Relaxed point defects in Sn3Ta7O20 (Cc)

Each is one defect in a periodic cell, named by the atoms that it adds and removes. Nearby atoms may have rearranged, and its site needn't be the most stable one. Unless it was free, the lattice is the bulk crystal's, which may come from another functional.

One O vacancy (O159Sn24Ta56, net moment 1.5 μB), relaxed in r2SCAN:
239
Lattice="0.2343 9.6239 5.6298 -0.2343 9.6239 -5.6298 -29.0255 2.406 -0.0013" pbc="T T T"
O -27.946 11.688 -5.193
O -22.857 11.946 -5.18
O -8.979 9.503 -4.623
O -4.098 9.829 -4.521
O -7.571 11.837 -4.423
O -12.88 12.387 -4.441
O -16.476 9.273 -4.303
Ta -5.853 10.829 -4.291
Sn -0.177 10.732 -4.22
O -20.373 12.154 -4.163
Ta -14.669 8.433 -4.119
Ta -14.678 13.232 -4.116
O -26.646 9.516 -3.865
O -26.646 14.327 -3.863
O -21.765 9.822 -3.843
O -25.228 11.836 -3.658
Ta -23.461 10.825 -3.565
Ta -3.086 8.431 -3.389
Sn -11.858 10.853 -3.403
Ta -3.085 13.241 -3.389
O -5 7.379 -3.173
Ta -8.596 8.385 -3.159
O -1.411 9.272 -3.202
O -5 12.189 -3.173
Ta -8.594 13.191 -3.153
Sn -17.44 10.768 -3.132
O -6.474 9.529 -3.035
O -6.471 14.341 -3.035
O -10.137 7.538 -2.896
O -13.944 9.685 -2.887
O -10.125 12.326 -2.93
O -13.944 14.534 -2.937
O -15.273 7.168 -2.84
O -15.263 11.993 -2.816
Ta -20.635 8.458 -2.662
Ta -20.633 13.274 -2.672
O -19.095 9.326 -2.584
O -19.092 14.142 -2.562
O -22.742 7.316 -2.366
O -27.83 7.568 -2.379
Ta -26.151 8.409 -2.409
O -24.22 9.474 -2.376
O -22.742 12.13 -2.367
O -27.83 12.381 -2.378
Ta -26.149 13.219 -2.406
O -24.218 14.287 -2.375
O -22.739 16.941 -2.367
O -27.829 17.193 -2.377
O -2.59 7.089 -2.071
O -2.59 11.901 -2.071
O -8.852 4.922 -1.81
O -8.854 9.734 -1.806
O -8.862 14.546 -1.81
O -3.982 4.603 -1.704
O -3.981 9.415 -1.705
O -3.98 14.227 -1.705
O -12.771 16.514 -1.66
O -12.719 6.831 -1.645
O -7.447 7.396 -1.609
O -12.748 11.656 -1.617
O -7.452 12.213 -1.608
O -7.451 17.026 -1.607
Ta -5.736 3.599 -1.479
O -16.328 5.158 -1.492
Ta -5.735 8.413 -1.478
O -16.344 9.979 -1.452
Ta -5.734 13.226 -1.477
O -16.361 14.805 -1.505
Sn -0.058 3.707 -1.407
Sn -0.058 8.52 -1.407
O -20.265 11.925 -1.353
Sn -0.056 13.331 -1.406
Ta -14.531 6.001 -1.322
O -20.259 7.108 -1.345
Ta -14.552 10.827 -1.29
Ta -14.568 15.648 -1.316
O -20.258 16.741 -1.344
O -21.646 4.629 -1.025
O -26.528 4.931 -1.048
O -21.662 9.445 -1.036
O -26.529 9.742 -1.05
O -21.648 14.256 -1.025
O -26.527 14.555 -1.049
O -21.644 19.065 -1.026
O -26.528 19.367 -1.049
O -25.114 7.423 -0.845
O -25.112 12.235 -0.842
Ta -23.347 13.249 -0.754
O -25.109 17.048 -0.842
Ta -23.343 18.058 -0.751
Ta -23.343 3.622 -0.749
Sn -11.586 8.324 -0.7
Ta -23.35 8.432 -0.749
Sn -11.744 3.572 -0.591
Ta -2.969 6.003 -0.575
Ta -2.97 10.815 -0.574
Sn -11.732 13.203 -0.594
Ta -2.969 15.626 -0.573
Sn -11.751 18.043 -0.583
O -4.884 2.242 -0.357
Sn -17.288 3.604 -0.391
O -1.294 5.163 -0.387
O -4.881 7.053 -0.357
O -1.294 9.976 -0.386
O -4.884 11.864 -0.357
O -1.294 14.788 -0.386
O -4.884 16.677 -0.357
Sn -17.294 18.077 -0.371
Ta -8.456 6.027 -0.345
Ta -8.478 10.858 -0.339
Sn -17.312 13.284 -0.336
Ta -8.481 15.67 -0.343
O -6.364 4.908 -0.225
Sn -17.193 8.462 -0.159
O -6.357 9.712 -0.219
O -6.353 14.524 -0.219
O -6.355 19.336 -0.219
O -10.01 2.095 -0.112
O -13.821 4.722 -0.117
O -9.988 6.914 -0.127
O -10.008 11.729 -0.116
O -13.825 14.397 -0.114
O -10.009 16.535 -0.11
O -13.81 19.193 -0.085
O -15.177 2.441 -0.016
O -15.09 7.263 -0.001
O -13.89 9.578 -0.016
O -15.163 12.104 -0.02
O -15.168 16.913 -0.04
Ta -20.512 5.987 0.146
Ta -20.543 10.814 0.144
Ta -20.519 15.62 0.147
Ta -20.511 20.426 0.146
O -19.03 9.914 0.218
O -18.968 19.561 0.239
O -18.974 5.115 0.251
O -18.974 14.756 0.252
O -24.1 4.975 0.441
Ta -26.032 6.037 0.409
O -27.713 6.874 0.437
O -22.627 7.135 0.449
O -24.103 9.785 0.442
Ta -26.033 10.849 0.407
O -27.713 11.686 0.437
O -22.631 11.946 0.45
O -24.1 14.599 0.441
Ta -26.031 15.662 0.408
O -27.712 16.499 0.436
O -22.623 16.754 0.447
O -24.099 19.411 0.44
Ta -26.031 20.475 0.408
O -2.474 2.531 0.744
O -2.473 7.342 0.745
O -2.475 12.156 0.745
O -2.474 16.968 0.744
O -8.739 4.692 1.008
O -8.749 9.503 1.004
O -8.74 14.315 1.004
O -3.864 5.014 1.107
O -3.863 9.827 1.111
O -3.864 14.641 1.111
O -7.328 7.029 1.206
O -12.515 7.523 1.172
O -7.337 11.836 1.208
O -12.637 12.416 1.173
O -7.34 16.649 1.211
O -12.652 17.195 1.175
O -16.239 4.453 1.312
Ta -5.614 6.018 1.34
Ta -5.616 10.826 1.337
O -16.23 14.123 1.327
Ta -5.619 15.641 1.338
Sn 0.056 5.92 1.408
Sn 0.056 10.732 1.408
Sn 0.056 15.544 1.408
O -20.15 7.335 1.472
Ta -14.207 8.311 1.501
O -20.148 12.163 1.465
Ta -14.45 13.247 1.506
O -20.149 16.968 1.47
O -21.532 5.008 1.788
O -26.411 9.515 1.766
O -21.537 9.821 1.794
O -26.411 14.329 1.767
O -21.528 14.636 1.792
O -24.994 7.024 1.973
O -24.998 11.836 1.973
O -24.993 16.649 1.971
Ta -23.228 6.017 2.064
Ta -23.232 10.829 2.069
Ta -23.227 15.638 2.066
Ta -2.85 8.429 2.242
Sn -17.105 10.565 2.242
Sn -11.606 10.882 2.211
Ta -2.852 13.243 2.242
Sn -11.638 15.63 2.18
Sn -11.535 5.961 2.321
O -1.177 4.459 2.427
Sn -17.188 5.989 2.426
O -1.176 9.271 2.427
O -1.178 14.083 2.428
O -4.764 7.377 2.459
Ta -8.358 8.386 2.473
O -4.768 12.189 2.459
Ta -8.36 13.195 2.467
Sn -17.177 15.66 2.495
O -6.242 9.525 2.593
O -6.239 14.339 2.593
O -9.876 7.496 2.703
O -13.721 9.668 2.718
O -9.893 12.333 2.699
O -13.673 14.529 2.696
O -15.089 7.205 2.762
O -15.005 12.01 2.804
Ta -20.398 8.461 2.958
O -18.847 9.323 3.034
Ta -20.389 13.272 2.963
O -18.848 14.14 3.067
Ta -25.916 8.409 3.224
Ta -25.916 13.221 3.224
O -23.984 9.474 3.258
O -22.51 12.129 3.266
O -27.596 12.382 3.253
O -23.983 14.287 3.256
O -2.355 7.089 3.56
O -2.357 11.901 3.559
O -8.628 9.734 3.819
O -3.747 9.415 3.924
O -12.52 11.656 3.992
O -7.219 12.213 4.022
O -16.102 9.948 4.1
Ta -5.501 8.413 4.154
Sn 0.177 8.52 4.224
Ta -14.33 10.823 4.317
O -20.029 11.921 4.283
O -24.877 12.237 4.787
Ta -2.735 10.814 5.056
O -1.06 9.976 5.243
Ta -8.248 10.855 5.287
